Relaxed structures: InP/In0.6875Al0.3125As on In0.75Al0.25As(001)

Each layer is strained to the substrate's lattice, and an alloy is one quasirandom cell.

A superlattice of the two layers (Al6As24In42P24), relaxed in r2SCAN:
96
Lattice="8.4584 0 0 0 8.4584 0 0 0 35.0809" pbc="T T T"
In 0.005 4.223 0.704
In 4.224 4.224 0.749
In 0.006 0.004 0.756
In 4.224 0.005 0.767
P 2.112 0.003 2.203
P 6.347 0.001 2.191
P 2.104 4.225 2.178
P 6.355 4.227 2.167
In 2.111 2.119 3.633
In 6.348 2.119 3.624
In 2.111 6.338 3.626
In 6.348 6.338 3.62
P 4.232 2.116 5.062
P 8.456 2.115 5.069
P 4.231 6.341 5.059
P 8.457 6.342 5.065
In -0.001 4.23 6.502
In 4.231 4.23 6.5
In 0 8.457 6.504
In 4.231 8.457 6.502
P 2.114 0 7.944
P 6.345 -0.001 7.945
P 2.115 4.229 7.935
P 6.344 4.229 7.937
In 2.112 2.12 9.378
In 6.347 2.12 9.379
In 2.112 6.338 9.378
In 6.347 6.338 9.379
P 0 2.129 10.824
P 4.23 2.122 10.809
P 0 6.329 10.823
P 4.23 6.336 10.808
In 0 8.458 12.236
In 4.23 8.458 12.229
In 0 4.23 12.295
In 4.23 4.23 12.258
P 2.134 4.231 13.723
P 6.325 4.23 13.726
P 2.118 8.456 13.658
P 6.342 8.457 13.662
In 2.135 2.086 15.124
In 6.324 2.086 15.131
In 2.135 6.373 15.131
In 6.325 6.373 15.135
P 0.004 2.097 16.529
P 0.002 6.361 16.539
P 4.225 2.002 16.608
P 4.228 6.456 16.617
Al 4.226 0.005 17.942
In 0.006 4.225 17.932
In 4.224 4.225 17.931
In 0.005 0.004 17.998
As 2.24 0.004 19.416
As 6.219 0.015 19.397
As 6.343 4.214 19.441
As 2.117 4.225 19.461
In 6.303 6.347 20.931
In 2.158 2.111 20.992
In 6.301 2.112 20.986
In 2.16 6.348 20.978
As 8.439 6.353 22.431
As 8.456 2.107 22.478
As 4.232 2.218 22.603
As 4.256 6.24 22.556
Al 4.249 4.25 24.006
In 8.431 4.251 23.999
In 4.253 8.439 23.994
In 8.429 8.439 23.993
As 2.221 4.334 25.41
As 6.228 4.231 25.504
As 2.112 8.357 25.478
As 6.34 0.001 25.574
In 2.153 2.126 26.856
Al 6.306 2.121 26.862
Al 2.149 6.338 26.853
Al 6.31 6.34 26.857
As 0 6.318 28.109
As 8.357 2.139 28.204
As 4.231 6.437 28.237
As 4.334 2.022 28.332
In 4.25 4.254 29.733
In 8.436 4.255 29.729
Al 4.249 8.436 29.717
In 8.439 8.432 29.679
As 2.207 8.455 31.112
As 2.112 4.23 31.234
As 6.251 8.432 31.158
As 6.345 4.249 31.283
In 2.132 2.081 32.723
In 6.327 2.078 32.736
In 2.133 6.375 32.728
In 6.328 6.376 32.784
As 0.005 2.088 34.254
As 4.225 2.105 34.292
As 0.016 6.369 34.274
As 4.214 6.352 34.312
